Relaxed crystal structures

Ca3(TeO3)2Br2 (C2/m), relaxed in r2SCAN+rVV10:
{"group": "C2/m", "cell": {"a": 10.48, "b": 7.051, "c": 8.131, "beta": 118.47}, "sites": [["Ca", "2a", 0, 0, 0], ["Ca", "4i", 0.4704, 0, 0.2038], ["Te", "4i", 0.1479, 0, 0.7273], ["Br", "4i", 0.2832, 0, 0.3844], ["O", "4i", 0.3483, 0, 0.8797], ["O", "8j", 0.088, 0.1877, 0.8383]]}

Na6OTe2 (P-3m1), relaxed in r2SCAN+rVV10:
{"group": "P-3m1", "cell": {"a": 6.776, "c": 5.169}, "sites": [["Na", "6i", 0.1667, 0.8333, 0.22], ["O", "1a", 0, 0, 0], ["Te", "2d", "1/3", "2/3", 0.722]]}
